Relaxed point defects in Ca5Ge3O11 (P-1)

Each is one defect in a periodic cell, named by the atoms that it adds and removes. Nearby atoms may have rearranged, and its site needn't be the most stable one. Unless it was free, the lattice is the bulk crystal's, which may come from another functional.

Pb in place of one Ge atom (Ca30Ge17O66Pb, charge -2), loosely relaxed in r2SCAN:
114
Lattice="8.4676 6.8162 -0.0013 -5.9065 0.6743 10.9418 6.5049 -6.1429 10.9605" pbc="T T T"
Ge 1.808 1.491 0.161
O 5.331 4.348 0.306
O 7.491 5.817 1.303
Pb 4.057 2.841 2.484
Ca 0.272 0.44 2.661
Ca 7.553 3.923 2.769
O 5.196 0.973 3.558
O 5.402 4.119 3.552
O 7.455 6.03 4.115
O 2.161 0.018 4.223
O 0.525 2.233 4.336
O 7.734 2.323 4.401
O 3.27 2.702 4.655
Ge 2.005 1.569 5.081
Ca 3.677 4.854 5.092
Ca 5.584 2.387 5.225
Ca 2.242 -1.836 5.461
Ge 7.345 5.927 5.848
Ge 6.052 -0.956 5.94
O 4.559 -1.925 6.313
O 5.926 4.893 6.25
O 0.327 -1.567 6.631
O 5.742 0.617 6.681
O -1.306 0.652 6.715
O 1.977 1.415 6.833
O 9.092 1.527 6.895
O 4.14 3.308 7.3
O 11.157 3.403 7.324
Ge 5.391 4.379 7.944
Ge 3.944 -2.386 8.041
Ca 1.988 3.574 8.129
Ca 8.916 3.582 8.249
Ca 0.659 0.259 8.278
Ca 7.665 0.341 8.321
Ca 4.115 1.175 8.318
Ca -2.869 1.137 8.366
Ca 11.09 1.222 8.437
O -0.276 3.423 8.46
O 5.23 -3.392 8.645
O 6.675 3.428 8.649
O 3.24 -0.932 8.694
O 4.746 5.827 8.694
O 1.929 1.69 9.625
O 8.974 1.668 9.621
O 2.023 5.232 9.718
O 0.519 -1.541 9.816
O -1.13 0.646 9.838
O 5.794 0.653 9.777
O 12.865 0.666 9.799
O 7.525 -1.485 9.891
O 2.668 -3.675 10.392
Ca -0.395 2.734 10.634
O 4.1 3.122 10.575
Ge -0.763 -0.809 10.812
Ge 6.175 -0.764 10.786
Ca 4.978 -4.124 10.889
Ca 6.419 2.679 10.916
Ca 2.605 -1.34 10.983
Ca 4.085 5.473 10.981
Ca 9.557 -1.267 11.061
Ge 9.802 2.217 11.106
Ge 2.755 2.144 11.16
O 4.859 -1.814 11.303
O 6.352 5.02 11.361
O 10.301 0.777 11.997
O 7.102 -3.832 12.127
O -3.717 0.733 12.069
O 3.16 0.686 12.091
O 8.501 2.854 12.123
O 1.459 2.873 12.155
O 6.859 -0.157 12.31
O -0.007 -0.313 12.354
O 2.365 -2.269 13.099
O 4.42 -4.557 13.188
O 5.734 2.397 13.163
O 3.893 4.881 13.295
O 9.228 -1.407 13.493
Ca 11.889 0.099 13.503
Ca -2.074 0.174 13.577
Ca 4.935 0.28 13.563
Ca 8.5 0.874 13.613
Ca 0.162 -2.296 13.672
Ca 7.115 -2.13 13.719
Ge 3.701 -3.102 13.831
Ca 1.32 1.032 13.775
Ge 5.165 3.856 13.888
O 4.849 -1.95 14.529
O -2.017 -1.946 14.6
O 6.909 0 15.081
O 10.44 0.747 15.176
O 0.813 -0.719 15.317
O 3.479 0.763 15.265
O 8.689 2.853 15.298
O 3.085 -3.513 15.563
O 4.637 3.369 15.624
Ge 1.7 -4.576 16.048
Ge 3.244 2.299 16.097
Ca 3.062 -1.204 16.249
Ca 6.857 3.268 16.506
Ca 5.253 -3.514 16.557
Ge 6.888 -0.15 16.811
O 5.447 -1.167 17.225
O 8.359 -0.871 17.489
O 6.747 1.369 17.711
O 1.636 -4.639 17.791
O 1.509 -0.845 17.883
O 3.687 -2.774 18.268
Ge 4.909 -1.675 18.93
Ca 8.742 0.935 19.186
Ca 1.602 -2.538 19.342
O 4.321 -0.244 19.714
O 1.56 -4.549 20.592
O 3.704 -3.006 21.339
Ge 7.289 -0.129 21.682

Pb in place of one Ge atom (Ca30Ge17O66Pb, charge -1, atomic moments summing to 0.8 μB), loosely relaxed in r2SCAN:
114
Lattice="8.4676 6.8162 -0.0013 -5.9065 0.6743 10.9418 6.5049 -6.1429 10.9605" pbc="T T T"
Ge 1.817 1.498 0.201
O 5.343 4.339 0.355
O 7.487 5.84 1.324
Pb 4.026 2.941 2.494
Ca 0.302 0.425 2.681
Ca 7.552 3.941 2.766
O 5.162 1.165 3.251
O 5.384 4.181 3.586
O 7.481 6.021 4.124
O 2.242 0.038 4.236
O 0.549 2.229 4.338
O 7.705 2.304 4.382
O 3.296 2.729 4.672
Ge 2.029 1.583 5.093
Ca 5.605 2.441 5.241
Ca 3.711 4.881 5.232
Ca 2.243 -1.844 5.451
Ge 6.009 -0.961 5.945
Ge 7.366 5.915 5.856
O 4.543 -1.951 6.332
O 5.96 4.868 6.273
O 0.345 -1.573 6.639
O 5.679 0.63 6.623
O -1.297 0.642 6.708
O 1.991 1.434 6.842
O 9.073 1.506 6.874
O 4.151 3.313 7.293
O 11.134 3.387 7.325
Ge 5.404 4.363 7.969
Ge 3.913 -2.407 8.057
Ca 1.998 3.576 8.154
Ca 8.918 3.562 8.248
Ca 0.681 0.244 8.273
Ca 7.687 0.314 8.313
Ca -2.862 1.1 8.342
Ca 4.119 1.172 8.326
Ca 11.101 1.219 8.434
O -0.262 3.442 8.479
O 5.193 -3.426 8.652
O 3.234 -0.938 8.704
O 6.682 3.402 8.661
O 4.741 5.812 8.696
O 8.988 1.636 9.632
O 1.919 1.69 9.635
O 2.033 5.236 9.747
O 0.515 -1.558 9.804
O -1.129 0.642 9.823
O 5.819 0.624 9.755
O 12.863 0.658 9.816
O 7.52 -1.538 9.865
O 2.67 -3.672 10.412
O 4.131 3.108 10.523
Ca -0.343 2.719 10.643
Ge -0.757 -0.813 10.796
Ge 6.189 -0.79 10.774
Ca 4.96 -4.121 10.913
Ca 6.437 2.664 10.911
Ca 2.593 -1.339 10.998
Ca 9.563 -1.24 11.017
Ca 4.094 5.456 10.987
Ge 2.786 2.155 11.143
Ge 9.811 2.206 11.114
O 4.863 -1.806 11.331
O 6.364 5.03 11.388
O 10.297 0.772 12.029
O 7.057 -3.873 12.135
O -3.744 0.716 12.09
O 3.175 0.696 12.075
O 1.51 2.911 12.137
O 8.511 2.858 12.122
O 0.025 -0.309 12.324
O 6.891 -0.167 12.287
O 4.397 -4.535 13.201
O 2.36 -2.208 13.152
O 5.744 2.385 13.157
O 3.897 4.875 13.295
O 9.19 -1.487 13.392
Ca -2.089 0.127 13.513
Ca 11.918 0.156 13.536
Ca 4.936 0.268 13.537
Ca 8.472 0.91 13.609
Ca 0.146 -2.281 13.663
Ca 7.049 -2.165 13.69
Ca 1.357 1.056 13.7
Ge 3.68 -3.089 13.849
Ge 5.161 3.838 13.885
O -2.029 -1.957 14.604
O 4.839 -1.953 14.555
O 6.929 -0.042 15.074
O 10.39 0.725 15.182
O 3.457 0.761 15.22
O 0.659 -0.579 15.253
O 8.677 2.874 15.29
O 3.066 -3.523 15.578
O 4.615 3.356 15.614
Ge 1.672 -4.584 16.044
Ge 3.224 2.283 16.076
Ca 3.066 -1.187 16.211
Ca 6.836 3.254 16.507
Ca 5.257 -3.527 16.558
Ge 6.885 -0.167 16.809
O 5.432 -1.178 17.218
O 8.346 -0.877 17.52
O 6.739 1.353 17.704
O 1.607 -4.648 17.788
O 1.498 -0.848 17.826
O 3.685 -2.797 18.327
Ge 4.917 -1.676 18.93
Ca 8.733 0.934 19.209
Ca 1.542 -2.567 19.27
O 4.32 -0.241 19.7
O 1.666 -4.502 20.571
O 3.811 -2.977 21.658
Ge 7.292 -0.131 21.71

Pb in place of one Ge atom (Ca30Ge17O66Pb, charge +1, atomic moments summing to 0.9 μB), loosely relaxed in r2SCAN:
114
Lattice="8.4676 6.8162 -0.0013 -5.9065 0.6743 10.9418 6.5049 -6.1429 10.9605" pbc="T T T"
O 3.228 2.597 0.246
Ge 1.803 1.499 0.281
O 5.301 4.328 0.477
O 7.472 5.835 1.366
Pb 4.077 3.067 2.362
Ca 0.318 0.393 2.702
Ca 7.623 3.928 2.747
O 5.422 4.182 3.586
O 7.428 5.982 4.12
O 2.273 -0.028 4.22
O 0.67 2.234 4.329
O 7.634 2.244 4.351
O 3.51 2.532 4.521
Ge 2.136 1.53 5.06
Ca 3.628 4.826 5.189
Ca 2.22 -1.932 5.395
Ca 5.681 2.547 5.454
Ge 5.873 -0.88 5.86
Ge 7.355 5.904 5.863
O 4.474 -1.928 6.334
O 5.914 4.897 6.265
O 0.336 -1.612 6.598
O -1.256 0.642 6.691
O 5.678 0.663 6.696
O 2.047 1.449 6.808
O 9.042 1.451 6.831
O 4.129 3.324 7.242
O 11.112 3.368 7.325
Ge 5.345 4.385 7.974
Ge 3.876 -2.397 8.055
Ca 0.726 0.229 8.245
Ca 7.651 0.285 8.249
Ca 8.901 3.529 8.21
Ca 1.993 3.563 8.197
Ca -2.856 1.084 8.284
Ca 4.123 1.177 8.373
Ca 11.12 1.211 8.438
O -0.263 3.404 8.586
O 6.651 3.415 8.6
O 5.158 -3.409 8.668
O 3.217 -0.934 8.734
O 4.679 5.827 8.703
O 8.978 1.609 9.633
O 1.928 1.661 9.638
O 0.491 -1.585 9.75
O 7.511 -1.578 9.782
O -1.15 0.642 9.797
O 5.858 0.62 9.79
O 2.003 5.222 9.797
O 12.848 0.636 9.871
O 4.177 3.091 10.392
O 2.653 -3.661 10.458
Ge -0.761 -0.819 10.745
Ge 6.223 -0.823 10.756
Ca -0.268 2.6 10.755
Ca 4.925 -4.1 10.929
Ca 6.47 2.686 10.862
Ca 2.561 -1.334 11.013
Ca 9.504 -1.114 10.965
Ca 4.095 5.433 11.006
Ge 2.862 2.151 11.096
Ge 9.787 2.209 11.119
O 4.878 -1.771 11.39
O 6.376 5.053 11.41
O 3.204 0.697 12.048
O -3.774 0.685 12.118
O 10.251 0.784 12.069
O 8.507 2.897 12.131
O 1.664 2.968 12.114
O 7.003 -3.902 12.176
O 0.124 -0.346 12.235
O 7.029 -0.291 12.27
O -0.828 2.021 13.078
O 5.733 2.301 13.084
O 4.349 -4.499 13.21
O 2.374 -2.09 13.259
O 3.936 4.831 13.297
O 9.263 -1.547 13.465
Ca -2.055 0.06 13.511
Ca 4.921 0.197 13.495
Ca 11.925 0.232 13.543
Ca 8.433 1.001 13.634
Ca 1.382 1.082 13.609
Ca 0.148 -2.252 13.683
Ca 7.025 -2.192 13.703
Ge 3.663 -3.06 13.901
Ge 5.168 3.736 13.865
O -2.032 -2.072 14.595
O 4.886 -1.984 14.605
O 0.055 -0.179 15.06
O 6.963 -0.061 15.09
O 3.357 0.685 15.16
O 10.37 0.707 15.205
O 8.708 2.906 15.31
O 3.098 -3.535 15.628
O 4.589 3.243 15.576
Ge 3.171 2.211 16.031
Ge 1.687 -4.588 16.065
Ca 3.281 -1.211 16.337
Ca 6.837 3.245 16.522
Ca 5.355 -3.546 16.553
Ge 6.933 -0.167 16.832
O 5.513 -1.213 17.267
O 8.381 -0.893 17.547
O 1.424 -0.874 17.561
O 6.777 1.345 17.729
O 1.605 -4.655 17.808
O 3.705 -2.769 18.349
Ge 4.969 -1.696 18.98
Ca 1.474 -2.562 19.134
Ca 8.766 0.914 19.258
O 4.349 -0.251 19.714
O 1.811 -4.376 20.561
Ge 7.266 -0.155 21.768

Pb in place of one Ge atom (Ca30Ge17O66Pb, charge +4), loosely relaxed in r2SCAN:
114
Lattice="8.4676 6.8162 -0.0013 -5.9065 0.6743 10.9418 6.5049 -6.1429 10.9605" pbc="T T T"
O 5.283 4.345 0.345
O 7.411 5.89 1.37
Ge 4.137 3.033 2.742
Ca 0.309 0.291 2.793
Ca 7.551 3.982 2.765
O 5.15 4.28 3.451
O 2.326 0.08 4.149
O 7.392 6.015 4.166
O 7.607 2.298 4.347
O 0.586 2.214 4.389
O 3.371 2.743 4.424
Ge 2.099 1.597 5.045
Ca 2.282 -1.844 5.386
Ca 5.668 2.545 5.424
Ca 3.752 4.957 5.429
Ge 5.897 -0.835 5.883
Ge 7.415 5.891 5.907
O 4.525 -1.911 6.347
O 6.025 4.813 6.301
O 0.425 -1.589 6.606
O 5.688 0.714 6.697
O -1.224 0.609 6.777
O 2.159 1.477 6.78
O 9.09 1.541 6.808
O 4.173 3.302 7.235
O 11.162 3.377 7.321
Ge 5.451 4.264 8.003
Ge 3.884 -2.352 8.062
Ca 0.853 0.246 8.181
Ca 7.663 0.412 8.161
Ca -2.993 1.032 8.152
Ca 2.002 3.571 8.217
Ca 8.977 3.565 8.243
Ca 11.061 1.183 8.345
Ca 4.195 1.17 8.39
O 6.713 3.207 8.597
O 3.136 -0.898 8.693
O -0.287 3.364 8.684
O 4.803 5.726 8.704
O 5.179 -3.269 8.777
O 0.361 -1.439 9.677
O 5.985 0.361 9.731
O 9.006 1.485 9.711
O 1.832 1.689 9.701
O 12.751 0.668 9.847
O 2.01 5.28 9.79
O -1.508 0.539 9.99
O 7.626 -1.99 10.113
O 4.209 2.985 10.28
O 2.529 -3.578 10.418
Ge -0.804 -1.013 10.894
Ge 6.272 -0.96 10.858
Ca 9.655 -0.89 10.918
O -2.109 1.474 10.929
Ca 6.469 2.536 10.875
Ca -0.077 2.783 10.914
Ca 4.087 5.329 10.9
Ca 4.719 -4.104 10.97
Ca 2.552 -1.285 11.009
Pb 8.118 -3.945 11.137
Ge 2.891 2.132 11.083
Ge 9.754 2.239 11.161
O 6.302 4.857 11.393
O 4.862 -1.779 11.493
O -3.156 0.861 11.746
O 3.232 0.687 12.024
O 8.481 3.035 12.094
O 10.159 0.859 12.218
O 1.807 3.016 12.168
O 0.026 -0.316 12.278
O 7.092 -0.306 12.308
O 6.62 -4.023 12.449
O 9.291 -2.696 12.579
O 5.712 2.368 13.127
O 4.078 -4.406 13.181
O 3.922 5.007 13.24
O 2.361 -1.849 13.315
O -0.832 2.307 13.264
Ca 4.902 0.205 13.49
Ca 11.906 0.32 13.608
Ca 1.46 1.1 13.64
Ca -1.841 0.234 13.677
Ca 8.265 1.209 13.661
Ca 0.171 -2.186 13.761
Ca 7.014 -2.189 13.834
Ge 5.159 3.885 13.797
Ge 3.579 -2.933 13.92
O -2.035 -1.958 14.563
O 4.87 -1.957 14.647
O 7.071 -0.162 15.096
O 0.07 -0.083 15.086
O 10.285 0.716 15.21
O 3.39 0.786 15.158
O 8.624 2.939 15.307
O 4.543 3.408 15.515
O 2.985 -3.443 15.636
Ge 1.615 -4.558 16.029
Ge 3.184 2.325 16.005
Ca 3.343 -1.099 16.364
Ca 5.238 -3.595 16.546
Ca 6.737 3.261 16.485
Ge 6.957 -0.208 16.838
O 5.563 -1.283 17.283
O 8.398 -0.867 17.625
O 1.47 -0.777 17.579
O 6.732 1.337 17.667
O 1.54 -4.675 17.775
O 3.702 -2.816 18.361
Ca 1.417 -2.569 18.958
Ge 4.978 -1.746 18.986
Ca 8.624 0.97 19.235
O 4.275 -0.286 19.631
O 1.762 -4.353 20.428
Ge 7.25 -0.104 21.747

Pb in place of one Ge atom (Ca30Ge17O66Pb, charge +3, atomic moments summing to 0.8 μB), loosely relaxed in r2SCAN:
114
Lattice="8.4676 6.8162 -0.0013 -5.9065 0.6743 10.9418 6.5049 -6.1429 10.9605" pbc="T T T"
O 5.274 4.384 0.332
O 7.479 5.825 1.355
O 4.036 1.673 1.725
Ca 7.617 3.918 2.747
Ca 0.118 0.459 2.793
Ge 4.01 3.094 2.774
O 5.325 4.028 3.444
O 2.243 0.019 4.068
O 7.396 5.939 4.163
O 7.643 2.241 4.347
O 0.648 2.265 4.383
O 3.48 2.598 4.48
Ge 2.108 1.511 5.023
Ca 2.259 -1.853 5.43
Ca 5.75 2.52 5.513
Ca 3.736 4.868 5.452
Ge 5.876 -0.819 5.915
Ge 7.395 5.878 5.907
O 5.999 4.801 6.306
O 4.487 -1.877 6.368
O 0.384 -1.623 6.642
O -1.24 0.599 6.751
O 5.752 0.699 6.798
O 2.149 1.349 6.757
O 9.047 1.544 6.861
O 4.174 3.3 7.299
O 11.169 3.378 7.368
Ge 5.424 4.339 8.026
Ge 3.921 -2.374 8.095
Ca 7.768 0.261 8.246
Ca 1.967 3.486 8.158
Ca 0.775 0.195 8.292
Ca 8.957 3.547 8.289
Ca -2.744 1.106 8.389
Ca 11.127 1.192 8.358
O -0.274 3.326 8.421
Ca 4.211 1.156 8.472
O 5.241 -3.341 8.714
O 6.695 3.365 8.708
O 4.741 5.803 8.69
O 3.242 -0.928 8.789
O 1.933 1.662 9.647
O 9.1 1.504 9.748
O 6.025 0.458 9.778
O 12.837 0.635 9.831
O 1.993 5.159 9.776
O 0.523 -1.594 9.857
O -1.076 0.639 9.855
O 7.646 -1.859 10.126
O 2.691 -3.629 10.502
O 4.194 2.985 10.461
O -4.244 0.912 10.676
Ca -0.307 2.694 10.698
Ge -0.709 -0.791 10.843
Ca 4.912 -4.121 10.945
Ge 6.298 -0.892 10.884
Ca 9.73 -0.747 10.893
Ca 6.482 2.619 10.93
Ca 4.064 5.253 10.915
Ca 2.622 -1.344 11.055
Ge 2.807 2.113 11.136
Ge 9.823 2.294 11.201
Pb 8.637 -3.626 11.352
O 4.929 -1.808 11.494
O 6.334 5.206 11.515
O 3.25 0.683 12.081
O 8.488 3.009 12.114
O 1.574 2.872 12.179
O 6.957 -3.946 12.34
O 10.252 0.94 12.284
O 0.105 -0.255 12.356
O 7.042 -0.215 12.355
O 9.245 -2.078 12.953
O 5.835 2.343 13.198
O 3.948 4.843 13.229
O 4.417 -4.524 13.255
O 2.397 -2.105 13.305
Ca 4.958 0.223 13.547
Ca -1.927 0.098 13.566
Ca 11.926 0.211 13.629
Ca 0.178 -2.214 13.723
Ca 1.551 0.998 13.68
Ca 8.314 1.183 13.7
Ca 7.011 -2.111 13.843
Ge 3.69 -3.089 13.941
Ge 5.199 3.811 13.88
O -2.015 -1.991 14.631
O 4.877 -1.981 14.65
O 6.999 -0.104 15.107
O -0.04 0.054 15.112
O 3.409 0.732 15.216
O 10.324 0.642 15.288
O 8.735 2.934 15.349
O 3.118 -3.616 15.633
O 4.581 3.346 15.59
Ge 1.693 -4.616 16.113
Ge 3.2 2.275 16.059
Ca 3.332 -1.218 16.357
Ca 6.842 3.275 16.545
Ca 5.358 -3.536 16.674
Ge 6.877 -0.223 16.848
O 5.471 -1.209 17.318
O 8.347 -0.952 17.547
O 1.425 -0.872 17.561
O 6.789 1.336 17.685
O 1.574 -4.673 17.869
O 3.655 -2.791 18.171
Ca 1.524 -2.576 19.08
Ge 4.825 -1.806 19.084
Ca 8.648 0.785 19.144
O 4.21 -0.238 19.583
O 1.434 -4.681 20.686
O 3.98 -2.922 20.742
Ge 7.287 -0.149 21.736

Pd in place of one Ge atom (Ca30Ge17O66Pd, charge -2), relaxed in r2SCAN:
114
Lattice="8.4676 6.8162 -0.0013 -5.9065 0.6743 10.9418 6.5049 -6.1429 10.9605" pbc="T T T"
Ge 1.805 1.469 0.344
O 3.201 2.56 0.355
O 7.458 5.828 1.319
Pd 4.036 3.146 2.313
Ca 0.284 0.35 2.713
Ca 7.447 3.882 2.712
O 5.309 4.114 3.573
O 7.419 5.958 4.111
O 2.212 -0.04 4.269
O 0.576 2.192 4.308
O 7.663 2.236 4.338
O 3.402 2.513 4.765
Ca 3.499 4.769 4.867
Ge 2.034 1.524 5.106
Ca 5.568 2.503 5.233
Ca 2.19 -1.932 5.394
Ge 7.314 5.859 5.845
Ge 5.905 -0.887 5.883
O 5.91 4.808 6.245
O 4.483 -1.924 6.331
O 0.315 -1.61 6.604
O -1.333 0.593 6.69
O 5.71 0.666 6.686
O 1.816 1.457 6.849
O 9.068 1.454 6.835
O 11.127 3.361 7.322
O 4.117 3.258 7.377
Ge 5.354 4.359 7.954
Ge 3.887 -2.398 8.051
Ca 1.969 3.53 8.172
Ca 8.887 3.551 8.206
Ca 0.663 0.24 8.307
Ca 7.705 0.268 8.274
Ca -2.823 1.093 8.344
Ca 4.143 1.16 8.363
Ca 11.142 1.218 8.446
O -0.287 3.371 8.629
O 6.677 3.447 8.646
O 5.187 -3.381 8.661
O 3.207 -0.945 8.72
O 4.742 5.836 8.685
O 2.057 1.605 9.597
O 8.965 1.667 9.609
O 2.116 5.258 9.727
O 0.492 -1.58 9.771
O 7.544 -1.588 9.829
O 5.877 0.6 9.755
O 12.984 0.711 9.755
O -1.144 0.658 9.876
O 2.666 -3.66 10.422
O 4.236 3.083 10.49
Ge -0.758 -0.83 10.795
Ge 6.223 -0.826 10.758
Ca 4.933 -4.102 10.934
Ca 6.493 2.664 10.871
Ca 2.555 -1.324 11.021
Ca -0.406 2.715 10.974
Ca 4.128 5.41 11.022
O 11.856 -1.729 11.117
Ca 9.58 -1.233 11.098
Ge 2.886 2.134 11.095
Ge 9.796 2.219 11.097
O 4.858 -1.784 11.331
O 6.383 4.995 11.388
O 10.283 0.782 11.992
O 1.664 2.971 12.045
O 3.206 0.691 12.083
O 8.532 2.879 12.144
O 6.953 -3.943 12.181
O -3.783 0.637 12.156
O 0.121 -0.386 12.279
O 6.953 -0.258 12.279
O 5.768 2.332 13.135
O 4.297 -4.551 13.204
O 2.378 -2.136 13.252
O -0.725 2.166 13.272
O 3.83 4.769 13.296
O 9.28 -1.383 13.536
Ca 11.857 0.087 13.504
Ca 4.949 0.204 13.511
Ca -1.972 0.327 13.605
Ca 8.482 0.908 13.599
Ca 1.311 1.139 13.583
Ca 0.119 -2.238 13.676
Ca 7.168 -2.208 13.699
Ge 3.688 -3.08 13.898
Ge 5.147 3.784 13.853
O -2.071 -1.997 14.58
O 4.921 -1.992 14.57
O 0.107 -0.205 15.088
O 6.966 -0.051 15.099
O 3.406 0.683 15.194
O 10.392 0.774 15.182
O 8.723 2.963 15.344
O 3.128 -3.497 15.647
O 4.604 3.261 15.584
Ge 3.187 2.222 16.033
Ge 1.711 -4.55 16.066
Ca 3.312 -1.21 16.348
Ca 6.826 3.257 16.496
Ca 5.354 -3.574 16.596
Ge 6.943 -0.169 16.837
O 5.534 -1.226 17.294
O 8.402 -0.887 17.527
O 1.451 -0.891 17.59
O 6.771 1.359 17.705
O 1.642 -4.611 17.812
O 3.718 -2.759 18.376
Ge 4.978 -1.686 19.025
Ca 1.507 -2.567 19.181
Ca 8.868 0.882 19.199
O 4.301 -0.226 19.688
O 1.85 -4.381 20.593
Ge 7.348 -0.099 21.65

Pd in place of one Ge atom (Ca30Ge17O66Pd, atomic moments summing to 1.8 μB), loosely relaxed in r2SCAN:
114
Lattice="8.4676 6.8162 -0.0013 -5.9065 0.6743 10.9418 6.5049 -6.1429 10.9605" pbc="T T T"
Ge 1.824 1.497 0.357
O 5.312 4.374 0.401
O 3.237 2.584 0.466
O 7.466 5.827 1.356
Pd 4.089 3.143 2.431
Ca 0.288 0.371 2.711
Ca 7.543 3.896 2.724
O 5.362 4.103 3.604
O 7.415 5.966 4.103
O 2.256 -0.048 4.225
O 0.649 2.223 4.322
O 7.657 2.233 4.345
O 3.502 2.504 4.516
Ge 2.117 1.518 5.043
Ca 3.571 4.798 5.05
Ca 2.204 -1.945 5.386
Ca 5.652 2.535 5.384
Ge 7.342 5.897 5.841
Ge 5.882 -0.881 5.874
O 5.903 4.891 6.244
O 4.475 -1.93 6.327
O 0.325 -1.609 6.591
O -1.264 0.634 6.683
O 5.691 0.662 6.702
O 9.068 1.426 6.823
O 2.019 1.459 6.793
O 4.119 3.3 7.245
O 11.108 3.372 7.326
Ge 5.331 4.386 7.938
Ge 3.88 -2.397 8.05
Ca 0.71 0.249 8.249
Ca 1.99 3.553 8.199
Ca 8.884 3.553 8.21
Ca 7.687 0.264 8.269
Ca -2.845 1.076 8.293
Ca 4.145 1.182 8.382
Ca 11.122 1.219 8.446
O -0.269 3.429 8.627
O 6.64 3.432 8.592
O 5.163 -3.41 8.657
O 3.233 -0.935 8.735
O 4.669 5.828 8.683
O 1.98 1.629 9.604
O 8.956 1.654 9.621
O 0.493 -1.556 9.75
O 7.529 -1.601 9.798
O 5.883 0.609 9.79
O -1.155 0.667 9.826
O 12.898 0.663 9.832
O 2.04 5.235 9.783
O 4.175 3.078 10.419
O 2.658 -3.674 10.457
Ge -0.761 -0.808 10.762
Ge 6.243 -0.832 10.765
Ca 6.477 2.689 10.849
Ca 4.931 -4.09 10.935
Ca -0.376 2.676 10.851
Ca 2.561 -1.336 11.009
Ca 4.112 5.422 11.013
Ca 9.517 -1.204 11.059
Ge 2.842 2.139 11.09
Ge 9.782 2.205 11.113
O 4.875 -1.757 11.389
O 6.375 5.025 11.363
O 3.196 0.695 12.057
O 10.213 0.765 12.055
O 1.605 2.931 12.084
O 8.521 2.916 12.129
O 6.966 -3.93 12.194
O -3.779 0.652 12.155
O 0.078 -0.327 12.268
O 7.056 -0.305 12.271
O 5.794 2.284 13.108
O 4.291 -4.536 13.192
O -0.778 2.22 13.238
O 2.388 -2.073 13.278
O 3.872 4.718 13.258
Ca 4.933 0.165 13.467
Ca 11.878 0.155 13.525
O 9.352 -1.533 13.596
Ca -1.994 0.183 13.556
Ca 8.401 1.034 13.627
Ca 1.385 1.075 13.61
Ca 0.137 -2.228 13.671
Ca 7.107 -2.201 13.704
Ge 5.174 3.727 13.846
Ge 3.673 -3.074 13.894
O -2.059 -2.028 14.561
O 4.92 -2.015 14.588
O 0.057 -0.167 15.073
O 6.976 -0.078 15.093
O 3.377 0.675 15.147
O 10.356 0.734 15.185
O 8.709 2.939 15.318
O 3.103 -3.523 15.632
O 4.615 3.233 15.573
Ge 3.193 2.201 16.023
Ge 1.689 -4.574 16.063
Ca 3.287 -1.214 16.326
Ca 6.835 3.252 16.519
Ca 5.351 -3.547 16.556
Ge 6.937 -0.168 16.835
O 5.509 -1.202 17.28
O 8.382 -0.901 17.544
O 1.433 -0.886 17.565
O 6.781 1.35 17.724
O 1.613 -4.64 17.809
O 3.716 -2.768 18.361
Ge 4.965 -1.679 18.998
Ca 1.488 -2.57 19.154
Ca 8.804 0.89 19.236
O 4.323 -0.242 19.738
O 1.887 -4.342 20.604
Ge 7.292 -0.132 21.732
